Relaxed surfaces of Nb2AlFe3 (P63/mmc)

Miller indices refer to the conventional cell with roughly a = 4.9 Å, c = 8.1 Å. A slab's termination, or an adsorbate's site, needn't be the most stable one. Unless it was free, the lattice is the bulk crystal's, which may come from another functional.

A (0001) slab (4 Al, 12 Fe and 8 Nb atoms, net moment 1.5 μB), relaxed in r2SCAN with the first 8 atoms held:
24
Lattice="4.872 0 0 -2.436 4.2193 0 0 0 29.4746" pbc="T T F"
Al 0 0 11.952
Nb 0 2.813 12.46
Fe 1.254 0.724 13.978
Fe 3.618 0.724 13.978
Fe 2.436 2.771 13.978
Nb 0 2.813 15.496
Al 0 0 16.005
Nb 2.436 1.406 16.514
Al 0 0 7.663
Nb 0 2.813 7.697
Nb 2.436 1.406 8.496
Fe 0 1.421 9.912
Fe -1.205 3.509 9.912
Fe 1.205 3.509 9.912
Nb 2.436 1.406 11.456
Fe 0 1.448 18.032
Fe -1.182 3.495 18.032
Fe 1.182 3.495 18.032
Nb 2.436 1.406 19.568
Al 0 0 20.023
Nb 0 2.813 20.61
Fe 1.233 0.712 22.035
Fe 3.639 0.712 22.035
Fe 2.436 2.796 22.035

A (0001) slab (8 Al, 24 Fe and 16 Nb atoms), relaxed in r2SCAN:
48
Lattice="4.872 0 0 0 8.4386 0 0 0 30.9926" pbc="T T F"
Al 0 0.033 7.346
Nb 2.436 1.333 8.182
Nb 0 5.735 8.203
Fe 0 1.464 9.41
Fe 1.202 3.528 9.366
Fe 3.67 3.528 9.366
Fe 2.436 5.659 9.406
Fe 1.243 7.729 9.413
Fe 3.629 7.729 9.413
Nb 2.436 1.421 10.965
Nb 0 5.619 10.998
Al 0 0.002 11.431
Al 2.436 4.22 11.443
Nb 2.436 7.036 11.929
Nb 0 2.81 11.958
Fe 1.255 0.725 13.459
Fe 3.617 0.725 13.459
Fe 2.436 2.776 13.476
Fe 1.186 4.939 13.48
Fe 3.686 4.939 13.48
Fe 0 6.991 13.461
Nb 0 2.82 15
Nb 2.436 7.025 14.965
Al 0 0.001 15.485
Al 2.436 4.219 15.51
Nb 2.436 1.4 15.995
Nb 0 5.633 16.03
Fe 0 1.444 17.519
Fe 1.181 3.494 17.536
Fe 3.691 3.494 17.536
Fe 2.436 5.667 17.534
Fe 1.25 7.718 17.515
Fe 3.622 7.718 17.515
Nb 2.436 1.409 19.037
Nb 0 5.622 19.066
Al 0 0 19.551
Al 2.436 4.218 19.564
Nb 0 2.799 20.03
Nb 2.436 7.04 19.997
Fe 1.234 0.691 21.628
Fe 3.638 0.691 21.628
Fe 2.436 2.755 21.584
Fe 1.193 4.928 21.582
Fe 3.679 4.928 21.582
Fe 0 6.999 21.589
Nb 0 2.886 22.813
Nb 2.436 6.923 22.792
Al 2.436 4.186 23.649

A (11-20) slab (10 Al, 30 Fe and 20 Nb atoms), relaxed in r2SCAN:
60
Lattice="8.1063 0 0 0 8.4386 0 0 0 26.8874" pbc="T T F"
Fe 2.027 3.756 7.496
Fe 6.08 4.682 7.496
Al 0 0 8.474
Al 4.053 0 8.474
Fe 2.027 1.488 8.655
Nb 4.52 2.84 8.706
Nb 7.64 2.84 8.706
Nb 0.466 5.598 8.706
Nb 3.587 5.598 8.706
Fe 6.08 6.951 8.656
Fe 6.08 0.76 9.715
Fe 2.027 7.679 9.715
Fe 2.027 3.536 9.799
Fe 6.08 4.903 9.798
Nb 0.496 1.407 10.974
Nb 3.557 1.407 10.974
Fe 6.08 2.76 11.019
Fe 2.027 5.679 11.019
Nb 4.549 7.031 10.974
Nb 7.61 7.031 10.974
Al 0 4.219 11.073
Al 4.053 4.219 11.073
Fe 6.08 0.699 12.167
Fe 2.027 7.739 12.167
Fe 2.027 3.499 12.284
Fe 6.08 4.94 12.284
Al 0 0 13.444
Al 4.053 0 13.444
Fe 2.027 1.448 13.444
Nb 4.558 2.783 13.444
Nb 7.601 2.783 13.444
Nb 0.505 5.655 13.444
Nb 3.548 5.655 13.444
Fe 6.08 6.99 13.444
Fe 2.027 3.499 14.604
Fe 6.08 4.94 14.604
Fe 6.08 0.699 14.72
Fe 2.027 7.739 14.72
Al 0 4.219 15.814
Al 4.053 4.219 15.814
Nb 0.496 1.407 15.914
Nb 3.557 1.407 15.914
Fe 6.08 2.76 15.868
Fe 2.027 5.679 15.868
Nb 4.549 7.031 15.914
Nb 7.61 7.031 15.914
Fe 2.027 3.536 17.089
Fe 6.08 4.903 17.089
Fe 6.08 0.76 17.173
Fe 2.027 7.679 17.173
Fe 2.027 1.488 18.232
Nb 4.52 2.84 18.182
Nb 7.64 2.84 18.182
Nb 0.466 5.598 18.182
Nb 3.587 5.598 18.182
Fe 6.08 6.951 18.232
Al 0 0 18.413
Al 4.053 0 18.413
Fe 2.027 3.756 19.391
Fe 6.08 4.682 19.391

A (10-11) slab (6 Al, 18 Fe and 12 Nb atoms), relaxed in r2SCAN with the first 12 atoms held:
36
Lattice="4.872 0 0 2.436 9.1386 0 0 0 25.4427" pbc="T T F"
Fe 1.182 3.111 11.133
Fe 3.69 3.111 11.133
Al 2.436 5.243 11.426
Fe 3.69 7.375 11.719
Fe 6.054 7.375 11.719
Nb 2.436 0.8 12.285
Fe 4.872 2.166 12.948
Nb 4.872 5.044 12.908
Al 2.436 8.838 13.297
Fe 2.436 6.371 13.646
Nb 2.436 3.493 13.686
Nb 4.872 7.737 14.31
Fe 3.655 5.031 7.503
Fe 6.089 5.031 7.503
Al 4.872 7.211 7.538
Fe 1.151 0.178 8.046
Fe 3.721 0.178 8.046
Nb 4.872 2.763 8.624
Nb 2.436 6.964 9.006
Fe 2.436 4.08 9.243
Al 2.436 1.656 9.562
Fe 4.872 8.294 9.871
Nb 4.872 5.481 9.951
Nb 4.872 0.544 10.551
Fe 1.245 1.149 14.87
Fe 3.627 1.149 14.87
Al 4.872 3.301 15.128
Fe 3.634 5.421 15.452
Fe 6.11 5.421 15.452
Nb 2.436 7.998 16.018
Nb 2.436 2.976 16.543
Fe 2.436 0.223 16.757
Nb 4.872 1.546 17.241
Al 4.872 6.886 17.154
Fe 4.872 4.27 17.411
Nb 2.436 5.526 17.674

A (10-12) slab (8 Al, 24 Fe and 16 Nb atoms), relaxed in r2SCAN:
48
Lattice="4.872 0 0 0 11.7013 0 0 0 26.2312" pbc="T T F"
Fe 1.191 0.687 7.826
Fe 3.681 0.687 7.826
Nb 0 3.333 7.755
Fe 0 6.004 8.328
Nb 2.436 9.963 8.367
Al 0 8.448 8.578
Al 2.436 2.602 8.742
Fe 0 10.846 9.184
Nb 2.436 7.05 9.356
Fe 1.201 4.528 9.666
Fe 3.671 4.528 9.666
Nb 0 1.9 10.059
Nb 2.436 0.234 10.4
Fe 1.24 9.287 10.677
Fe 3.632 9.287 10.677
Nb 0 6.79 11.024
Fe 2.436 2.944 11.218
Al 2.436 5.395 11.645
Al 0 11.222 11.645
Fe 2.436 7.84 12.115
Nb 0 4.004 12.253
Fe 1.25 1.446 12.635
Fe 3.622 1.446 12.635
Nb 2.436 10.556 12.987
Nb 0 8.865 13.245
Fe 1.186 6.274 13.599
Fe 3.686 6.274 13.599
Nb 2.436 3.717 13.982
Fe 0 11.581 14.117
Al 0 2.326 14.588
Al 2.436 8.199 14.588
Fe 0 4.777 15.017
Nb 2.436 0.93 15.207
Fe 1.195 10.134 15.554
Fe 3.677 10.134 15.554
Nb 0 7.486 15.832
Nb 2.436 5.822 16.177
Fe 1.235 3.192 16.568
Fe 3.637 3.192 16.568
Nb 0 0.668 16.875
Fe 2.436 8.574 17.049
Al 0 5.12 17.493
Al 2.436 10.972 17.653
Fe 2.436 1.713 17.902
Nb 0 9.46 17.866
Fe 1.245 7.034 18.408
Fe 3.627 7.034 18.408
Nb 2.436 4.385 18.479

A (10-10) slab (12 Al, 36 Fe and 24 Nb atoms), relaxed in r2SCAN:
72
Lattice="8.1063 0 0 0 9.744 0 0 0 27.4378" pbc="T T F"
Al 0.003 9.741 7.403
Al 4.05 9.741 7.403
Fe 6.08 1.208 8.192
Fe 6.08 3.669 8.222
Fe 6.08 6.068 8.227
Fe 6.08 8.532 8.194
Fe 2.027 4.867 8.74
Fe 2.027 0.002 8.765
Nb 0.472 2.379 8.86
Nb 3.581 2.379 8.86
Nb 0.472 7.363 8.861
Nb 3.582 7.363 8.861
Fe 6.08 2.448 10.185
Nb 4.522 4.87 10.182
Nb 7.638 4.87 10.182
Fe 6.08 7.294 10.187
Nb 4.535 9.743 10.228
Nb 7.624 9.743 10.228
Fe 2.027 3.67 10.823
Fe 2.027 6.071 10.824
Fe 2.027 1.19 10.861
Fe 2.027 8.556 10.861
Al 4.054 2.433 11.621
Al 8.105 2.433 11.621
Al 0 7.309 11.62
Al 4.053 7.309 11.62
Fe 6.08 3.695 12.338
Fe 6.08 6.044 12.338
Fe 6.08 1.18 12.354
Fe 6.08 8.565 12.356
Nb 0.516 0.003 13.015
Nb 3.537 0.003 13.015
Fe 2.027 2.447 13.041
Nb 0.512 4.868 12.998
Nb 3.541 4.868 12.998
Fe 2.027 7.298 13.038
Fe 6.08 0.01 14.4
Nb 4.565 2.439 14.439
Nb 7.595 2.439 14.439
Fe 6.08 4.861 14.397
Nb 4.57 7.305 14.423
Nb 7.59 7.305 14.423
Fe 2.027 1.263 15.099
Fe 2.027 3.613 15.1
Fe 2.027 6.127 15.083
Fe 2.027 8.487 15.082
Al 0.001 4.874 15.817
Al 4.052 4.874 15.817
Al 0 9.743 15.818
Al 4.053 9.743 15.818
Fe 6.08 1.237 16.614
Fe 6.08 3.637 16.614
Fe 6.08 6.118 16.577
Fe 6.08 8.495 16.577
Nb 0.482 7.309 17.21
Nb 3.571 7.309 17.21
Fe 2.027 0.014 17.251
Nb 0.469 2.437 17.256
Nb 3.584 2.437 17.256
Fe 2.027 4.859 17.252
Nb 4.525 4.929 18.577
Nb 7.634 4.929 18.577
Nb 4.525 9.689 18.576
Nb 7.635 9.689 18.576
Fe 6.08 2.44 18.698
Fe 6.08 7.306 18.673
Fe 2.027 1.243 19.209
Fe 2.027 3.641 19.218
Fe 2.027 6.101 19.243
Fe 2.027 8.521 19.246
Al 4.056 7.311 20.035
Al 8.103 7.311 20.035

A (11-22) slab (10 Al, 30 Fe and 20 Nb atoms), relaxed in r2SCAN:
60
Lattice="8.4386 0 0 0 9.4577 0 0 0 25.2196" pbc="T T F"
Fe 1.467 5.111 7.486
Al 4.162 2.191 8.296
Al 0.003 7.015 8.274
Nb 6.985 1.85 8.377
Fe 3.525 4.627 8.423
Nb 5.637 6.529 8.383
Fe 0.863 9.454 8.446
Fe 7.746 4.585 8.467
Fe 4.801 9.248 8.474
Nb 1.377 2.738 8.815
Nb 2.814 7.254 8.759
Fe 5.663 3.935 9.412
Fe 6.99 8.722 9.375
Nb 2.811 0.522 10.255
Nb 1.413 5.31 10.273
Fe 3.499 3.279 10.516
Fe 7.715 3.356 10.504
Fe 0.715 8.04 10.496
Fe 4.936 8.067 10.476
Al 8.429 0.961 10.556
Al 4.225 5.663 10.572
Nb 5.626 1.382 10.748
Nb 7.03 6.135 10.748
Fe 1.45 2.717 11.576
Fe 2.769 7.44 11.556
Nb 5.625 3.986 12.333
Nb 7.027 8.716 12.346
Fe 3.493 2.084 12.571
Al 0 4.438 12.61
Fe 0.72 6.823 12.563
Fe 4.945 6.793 12.648
Al 4.219 9.167 12.61
Fe 7.718 2.053 12.656
Nb 1.411 0.161 12.874
Nb 2.813 4.891 12.887
Fe 6.988 6.16 13.643
Fe 5.669 1.437 13.664
Nb 1.408 2.741 14.472
Nb 2.812 7.495 14.471
Al 4.214 3.213 14.648
Fe 3.502 0.81 14.743
Fe 7.723 0.836 14.724
Fe 0.723 5.521 14.715
Fe 4.939 5.598 14.704
Al 0.01 7.915 14.663
Nb 7.025 3.567 14.946
Nb 5.627 8.355 14.964
Fe 1.448 0.154 15.845
Fe 2.775 4.942 15.807
Nb 7.061 6.139 16.404
Nb 5.624 1.622 16.46
Fe 3.637 9.086 16.746
Nb 2.802 2.347 16.837
Fe 4.914 4.249 16.797
Fe 0.693 4.292 16.752
Nb 1.453 7.026 16.842
Fe 7.576 8.88 16.774
Al 8.435 1.862 16.946
Al 4.276 6.686 16.923
Fe 6.972 3.766 17.734

A (10-13) slab (10 Al, 30 Fe and 20 Nb atoms, net moment 0.6 μB), relaxed in r2SCAN with the first 20 atoms held:
60
Lattice="4.872 0 0 2.436 15.0311 0 0 0 25.9451" pbc="T T F"
Nb 2.436 10.568 10.852
Fe 3.618 13.181 10.982
Fe 6.126 13.181 10.982
Nb 2.436 0.727 11.133
Fe 4.872 4.498 11.729
Al 2.436 7.925 11.941
Fe 4.872 11.351 12.153
Nb 4.872 0.091 12.748
Fe 1.254 2.669 12.9
Fe 3.618 2.669 12.9
Nb 2.436 5.282 13.03
Nb 4.872 7.015 13.128
Al 4.872 13.664 13.079
Fe 3.69 9.628 13.257
Fe 6.054 9.628 13.257
Nb 2.436 12.205 13.409
Fe 2.436 0.945 14.004
Al 4.872 4.372 14.216
Fe 2.436 7.798 14.429
Nb 4.872 11.569 15.024
Al 2.436 14.889 7.351
Fe 2.436 3.37 7.722
Al 2.436 5.747 8.393
Fe 3.63 9.779 8.401
Fe 6.114 9.779 8.401
Nb 4.872 7.266 8.497
Nb 2.436 12.433 8.613
Nb 4.872 14.205 8.637
Fe 1.228 1.622 8.718
Fe 3.644 1.622 8.718
Nb 4.872 4.229 8.88
Fe 2.436 8.017 9.448
Al 4.872 11.533 9.615
Fe 2.436 14.891 9.891
Nb 2.436 3.647 10.423
Fe 1.195 6.201 10.617
Fe 3.677 6.201 10.617
Al 4.872 2.184 10.811
Nb 4.872 8.886 10.836
Fe 3.62 14.127 15.153
Fe 6.124 14.127 15.153
Nb 4.872 1.705 15.34
Nb 2.436 3.411 15.333
Al 2.436 10.119 15.329
Fe 1.241 6.09 15.545
Fe 3.631 6.09 15.545
Nb 4.872 8.631 15.712
Fe 2.436 12.416 16.368
Al 2.436 0.736 16.536
Fe 4.872 4.273 16.714
Nb 2.436 8.073 17.28
Fe 3.676 10.622 17.411
Fe 6.068 10.622 17.411
Nb 4.872 13.09 17.469
Nb 2.436 14.843 17.461
Fe 1.2 2.503 17.745
Fe 3.672 2.503 17.745
Nb 2.436 5.024 17.662
Al 4.872 6.535 17.768
Fe 4.872 8.898 18.449

A (20-21) slab (12 Al, 36 Fe and 24 Nb atoms, net moment 0.9 μB), relaxed in r2SCAN with the first 26 atoms held:
72
Lattice="4.872 0 0 2.436 16.7526 0 0 0 26.5614" pbc="T T F"
Nb 4.872 6.644 11.005
Al 2.436 2.86 11.473
Nb 2.436 15.828 11.942
Fe 3.69 8.926 12.304
Fe 6.054 8.926 12.304
Nb 4.872 11.551 12.282
Fe 2.436 0.534 12.365
Al 2.436 6.782 12.494
Fe 2.436 13.031 12.624
Nb 4.872 2.013 12.706
Fe 1.182 4.639 12.685
Fe 3.69 4.639 12.685
Nb 4.872 14.489 13.047
Al 2.436 10.705 13.515
Nb 4.872 6.92 13.983
Fe 1.254 0.018 14.345
Fe 3.618 0.018 14.345
Nb 2.436 2.644 14.324
Fe 2.436 8.379 14.406
Al 2.436 14.627 14.536
Fe 4.872 4.123 14.665
Nb 4.872 9.858 14.748
Fe 3.69 12.484 14.726
Fe 6.054 12.484 14.726
Nb 2.436 5.582 15.088
Al 4.872 1.797 15.557
Al 4.872 3.843 7.38
Nb 2.436 0.237 8.083
Fe 4.872 1.536 8.219
Al 4.872 7.799 8.319
Fe 3.593 10.002 8.314
Fe 6.151 10.002 8.314
Nb 2.436 12.723 8.409
Fe 4.872 14.218 8.473
Nb 2.436 3.129 8.644
Fe 1.197 5.627 8.671
Fe 3.675 5.627 8.671
Nb 2.436 15.598 9.034
Al 4.872 11.831 9.413
Nb 2.436 7.926 9.773
Nb 4.872 3.64 10.243
Fe 1.187 1.083 10.267
Fe 3.685 1.083 10.267
Fe 4.872 9.439 10.317
Al 4.872 15.689 10.492
Fe 2.436 5.167 10.609
Nb 2.436 10.912 10.649
Fe 3.624 13.562 10.651
Fe 6.12 13.562 10.651
Nb 4.872 14.743 16.038
Fe 1.25 7.839 16.384
Fe 3.622 7.839 16.384
Nb 2.436 10.512 16.388
Fe 2.436 16.246 16.426
Al 4.872 5.707 16.546
Fe 4.872 11.987 16.725
Nb 2.436 0.992 16.788
Fe 1.249 3.562 16.773
Fe 3.623 3.562 16.773
Nb 2.436 13.526 17.297
Al 4.872 9.578 17.622
Nb 2.436 5.753 17.999
Nb 4.872 1.642 18.309
Fe 3.663 15.819 18.366
Fe 6.081 15.819 18.366
Fe 4.872 7.172 18.564
Nb 2.436 8.65 18.606
Fe 3.594 11.412 18.721
Fe 6.15 11.412 18.721
Al 4.872 13.619 18.745
Fe 2.436 2.993 18.832
Nb 4.872 4.451 18.985

A (11-21) slab (10 Al, 30 Fe and 20 Nb atoms, net moment 0.8 μB), relaxed in r2SCAN with the first 21 atoms held:
60
Lattice="8.4386 0 0 4.2193 8.4644 0 0 0 26.4099" pbc="T T F"
Nb 2.813 1.992 11.291
Al 8.439 2.48 11.438
Nb 5.626 2.967 11.584
Fe 4.943 0.199 11.986
Fe 9.887 4.42 12.021
Fe 0.724 0.178 12.056
Nb 5.626 5.874 12.458
Al 8.439 6.361 12.604
Nb 11.251 6.848 12.751
Fe 3.495 4.08 13.153
Fe 7.714 4.059 13.222
Fe 6.99 8.302 13.188
Nb 7.032 1.291 13.624
Al 4.219 1.778 13.771
Nb 1.406 2.266 13.917
Fe 4.943 7.962 14.319
Fe 5.668 3.719 14.354
Fe 9.163 7.941 14.389
Nb 9.845 5.173 14.791
Al 4.219 5.66 14.937
Nb 7.032 6.147 15.084
Fe 8.918 1.691 7.52
Al 8.472 7.713 7.889
Nb 5.654 7.313 8.037
Nb 11.295 8.341 8.326
Fe 7.865 5.381 8.541
Fe 3.359 5.598 8.513
Fe 2.732 1.173 8.575
Al 4.207 3.181 8.952
Nb 7.025 2.778 9.081
Nb 9.848 3.582 9.306
Fe 4.962 0.89 9.625
Fe 5.658 5.118 9.588
Fe 0.701 0.888 9.69
Nb 9.854 6.581 10.133
Al 4.226 7.042 10.347
Nb 7.027 7.522 10.411
Fe 7.72 4.786 10.803
Fe 6.982 0.548 10.873
Fe 3.496 4.733 10.851
Fe 7.715 3.423 15.502
Fe 11.2 7.597 15.512
Fe 3.507 3.356 15.567
Nb 2.793 0.615 15.962
Al 8.433 1.103 16.024
Nb 5.631 1.567 16.257
Fe 9.876 3.046 16.728
Fe 4.901 7.257 16.697
Fe 9.183 7.267 16.748
Nb 5.649 4.506 17.168
Nb 2.814 5.399 17.298
Al 8.446 4.992 17.404
Fe 6.929 6.951 17.778
Fe 7.737 2.622 17.851
Fe 3.502 2.729 17.851
Nb 11.246 8.402 18.109
Nb 1.364 0.812 18.356
Al 4.178 0.391 18.51
Fe 5.673 2.387 18.864
Fe 4.673 6.502 18.872

A (20-23) slab (14 Al, 42 Fe and 28 Nb atoms, net moment 0.3 μB), relaxed in r2SCAN with the first 35 atoms held:
84
Lattice="4.872 0 0 2.436 20.5686 0 0 0 27.3376" pbc="T T F"
Al 2.436 3.793 11.392
Nb 2.436 8.318 11.356
Nb 4.872 19.837 11.428
Nb 2.436 13.244 11.633
Fe 1.182 5.836 12.068
Fe 3.69 5.836 12.068
Fe 2.436 16.082 12.118
Al 2.436 18.57 12.223
Fe 4.872 0.49 12.329
Fe 3.618 10.736 12.379
Fe 6.126 10.736 12.379
Nb 4.872 3.328 12.814
Nb 4.872 17.304 13.019
Nb 4.872 8.254 13.091
Al 4.872 12.779 13.055
Nb 2.436 1.661 13.296
Fe 3.618 14.822 13.731
Fe 6.126 14.822 13.731
Fe 2.436 4.499 13.781
Al 2.436 6.988 13.886
Fe 2.436 9.476 13.992
Fe 3.69 19.722 14.041
Fe 6.054 19.722 14.041
Nb 2.436 12.314 14.476
Al 4.872 1.196 14.718
Nb 4.872 5.721 14.682
Nb 2.436 17.24 14.754
Nb 4.872 10.647 14.959
Fe 1.254 3.24 15.394
Fe 3.618 3.24 15.394
Fe 4.872 13.485 15.444
Al 4.872 15.974 15.549
Fe 1.182 8.139 15.704
Fe 3.69 8.139 15.704
Fe 4.872 18.463 15.655
Fe 1.224 4.32 7.503
Fe 3.648 4.32 7.503
Al 4.872 6.454 7.929
Nb 4.872 2 8.39
Al 2.436 0.553 8.787
Fe 1.285 8.429 8.814
Fe 3.587 8.429 8.814
Fe 4.872 18.668 8.915
Fe 2.436 3.032 9.035
Fe 3.653 13.293 9.168
Fe 6.091 13.293 9.168
Nb 2.436 5.932 9.319
Al 2.436 15.437 9.616
Nb 2.436 19.877 9.742
Nb 2.436 10.84 9.837
Nb 4.872 4.374 10.033
Fe 4.872 7.092 10.422
Fe 3.683 17.41 10.461
Fe 6.061 17.41 10.461
Al 4.872 9.596 10.575
Fe 1.193 1.731 10.733
Fe 3.679 1.731 10.733
Fe 4.872 12.033 10.694
Nb 4.872 14.923 11.01
Nb 2.436 0.673 16.089
Al 2.436 10.2 16.344
Nb 2.436 5.661 16.394
Nb 2.436 14.689 16.404
Nb 2.436 19.63 16.643
Fe 4.872 1.947 17.101
Fe 3.674 12.219 17.057
Fe 6.07 12.219 17.057
Al 4.872 4.431 17.321
Fe 3.62 17.114 17.344
Fe 6.124 17.114 17.344
Fe 4.872 6.9 17.389
Nb 4.872 9.627 17.682
Nb 2.436 2.973 17.784
Nb 2.436 8.079 18.095
Nb 4.872 14.626 18.067
Al 4.872 19.157 18.066
Fe 1.203 0.64 18.676
Fe 3.669 0.64 18.676
Fe 2.436 10.723 18.763
Al 2.436 13.325 19.018
Fe 2.436 15.83 19.046
Nb 4.872 11.88 19.276
Nb 2.436 18.645 19.266
Nb 4.872 16.949 19.658

A (11-23) slab (12 Al, 36 Fe and 24 Nb atoms, net moment 1.6 μB), relaxed in r2SCAN with the first 29 atoms held:
72
Lattice="8.4386 0 0 4.2193 10.9142 0 0 0 25.6088" pbc="T T F"
Nb 7.032 4.767 10.897
Fe 1.448 1.253 11.009
Fe 4.943 6.735 10.982
Fe 9.163 6.686 11.036
Nb 11.251 8.653 11.12
Al 8.439 9.031 11.461
Nb 5.626 9.409 11.801
Fe 7.714 0.413 11.94
Fe 3.495 0.462 11.886
Fe 2.771 5.895 11.913
Nb 5.626 2.381 12.025
Al 8.439 2.759 12.366
Nb 2.813 3.136 12.706
Fe 4.943 5.055 12.845
Fe 9.163 5.104 12.791
Fe 9.887 10.536 12.818
Nb 7.032 7.022 12.93
Al 4.219 7.4 13.27
Nb 9.845 7.778 13.611
Fe 6.99 4.264 13.723
Fe 7.714 9.697 13.749
Fe 11.934 9.745 13.696
Nb 1.406 0.75 13.834
Al 4.219 1.127 14.175
Nb 7.032 1.505 14.515
Fe 4.943 3.473 14.6
Fe 5.668 8.905 14.627
Fe 9.163 3.424 14.654
Nb 2.813 5.391 14.739
Fe 9.905 4.406 7.477
Fe 9.15 10.013 7.544
Al 4.103 1.408 7.721
Nb 6.88 1.198 7.789
Fe 7.733 3.714 8.338
Fe 3.531 3.786 8.301
Fe 11.222 9.134 8.302
Nb 1.44 1.901 8.39
Nb 5.622 5.639 8.607
Al 8.426 6.073 8.639
Fe 5.64 2.902 9.148
Nb 2.804 6.364 9.064
Fe 4.912 8.262 9.215
Fe 9.192 8.345 9.208
Nb 7.091 10.236 9.338
Al 4.268 10.663 9.585
Nb 5.625 0.129 9.973
Fe 3.501 2.042 10.118
Fe 7.712 2.104 10.093
Fe 6.998 7.53 10.06
Nb 9.848 4.103 10.272
Al 4.219 4.381 10.588
Al 8.449 5.782 15.054
Nb 5.629 6.066 15.371
Fe 3.473 8.067 15.546
Fe 7.71 8.101 15.529
Fe 2.795 2.645 15.599
Nb 9.819 10.021 15.653
Al 4.243 10.443 16.005
Nb 7.073 10.848 16.316
Fe 4.972 1.806 16.445
Fe 9.157 1.898 16.453
Nb 7.101 3.712 16.465
Fe 9.847 7.234 16.535
Al 4.297 4.119 17.008
Nb 9.902 4.535 17.025
Fe 3.595 6.486 17.25
Nb 5.656 8.399 17.192
Fe 7.561 6.329 17.316
Fe 7.008 1.005 17.368
Nb 11.089 9.085 17.834
Al 8.32 8.726 17.917
Fe 4.915 0.149 18.122

A (21-30) slab (14 Al, 42 Fe and 28 Nb atoms), relaxed in r2SCAN with the first 38 atoms held:
84
Lattice="8.1063 0 0 0 12.8901 0 0 0 26.9429" pbc="T T F"
Al 0 9.207 11.079
Al 4.053 9.207 11.079
Fe 6.08 1.395 11.306
Fe 6.08 7.785 11.353
Nb 0.509 6.445 11.611
Nb 3.545 6.445 11.611
Fe 2.027 12.863 11.579
Nb 4.562 3.683 12.143
Nb 7.598 3.683 12.143
Fe 6.08 10.155 12.174
Fe 2.027 2.343 12.4
Fe 2.027 8.733 12.448
Al 0 0.921 12.674
Al 4.053 0.921 12.674
Fe 6.08 5.998 12.9
Fe 6.08 12.389 12.948
Fe 2.027 4.576 13.174
Nb 0.509 11.049 13.206
Nb 3.545 11.049 13.206
Nb 4.562 8.286 13.737
Nb 7.598 8.286 13.737
Fe 6.08 1.869 13.769
Fe 2.027 0.447 14.043
Fe 2.027 6.947 13.995
Al 0 5.524 14.269
Al 4.053 5.524 14.269
Fe 6.08 4.102 14.543
Fe 6.08 10.602 14.495
Nb 0.509 2.762 14.8
Nb 3.545 2.762 14.8
Fe 2.027 9.18 14.769
Nb 4.562 0 15.332
Nb 7.598 0 15.332
Fe 6.08 6.472 15.364
Fe 2.027 5.05 15.637
Fe 2.027 11.55 15.59
Al 0 10.128 15.864
Al 4.053 10.128 15.864
Fe 6.08 9.018 7.533
Fe 2.027 8.156 7.692
Fe 6.08 11.4 8.201
Nb 0.458 10.115 8.537
Nb 3.595 10.115 8.537
Fe 6.08 0.79 9.075
Nb 4.518 7.416 9.068
Nb 7.642 7.416 9.068
Fe 2.027 12.464 9.199
Fe 2.027 6.089 9.295
Al 0.002 4.593 9.405
Al 4.051 4.593 9.405
Fe 6.08 9.675 9.751
Fe 6.08 3.197 9.861
Fe 2.027 8.304 9.999
Nb 0.488 1.838 10.106
Nb 3.565 1.838 10.106
Fe 6.08 5.577 10.478
Nb 4.533 11.976 10.54
Nb 7.626 11.976 10.54
Fe 2.027 4.071 10.755
Fe 2.027 10.636 10.78
Fe 6.08 8.702 16.134
Fe 6.08 2.373 16.18
Nb 0.493 7.375 16.382
Nb 3.56 7.375 16.382
Fe 2.027 0.859 16.467
Nb 4.52 4.633 16.889
Nb 7.639 4.633 16.889
Fe 6.08 11.032 16.949
Fe 2.027 3.232 17.06
Fe 2.027 9.678 17.201
Al 4.057 1.857 17.533
Al 8.103 1.857 17.533
Fe 6.08 0.363 17.651
Fe 6.08 6.904 17.715
Fe 2.027 5.567 17.94
Nb 0.465 11.929 17.874
Nb 3.588 11.929 17.874
Nb 4.511 9.182 18.407
Nb 7.649 9.182 18.407
Fe 2.027 7.878 18.723
Al 4.074 6.448 19.03
Al 8.086 6.448 19.03
Fe 6.08 11.216 19.243
Fe 2.027 10.328 19.413
